Relaxed crystal structures

TiGa3 (P63/mmc), relaxed in r2SCAN:
{"group": "P6_3/mmc", "cell": {"a": 5.394, "c": 5.032}, "sites": [["Ti", "2c", "1/3", "2/3", 0.25], ["Ga", "6h", 0.8326, 0.6652, 0.25]]}

ZrGa3 (P63/mmc), relaxed in r2SCAN:
{"group": "P6_3/mmc", "cell": {"a": 5.592, "c": 5.163}, "sites": [["Zr", "2c", "1/3", "2/3", 0.25], ["Ga", "6h", 0.8347, 0.6694, 0.25]]}

Mg3Ir (P63/mmc), relaxed in r2SCAN:
{"group": "P6_3/mmc", "cell": {"a": 5.875, "c": 4.598}, "sites": [["Ir", "2c", "1/3", "2/3", 0.25], ["Mg", "6h", 0.8245, 0.649, 0.25]]}

Mg3Rh (P63/mmc), relaxed in r2SCAN:
{"group": "P6_3/mmc", "cell": {"a": 5.901, "c": 4.626}, "sites": [["Rh", "2c", "1/3", "2/3", 0.25], ["Mg", "6h", 0.8255, 0.651, 0.25]]}
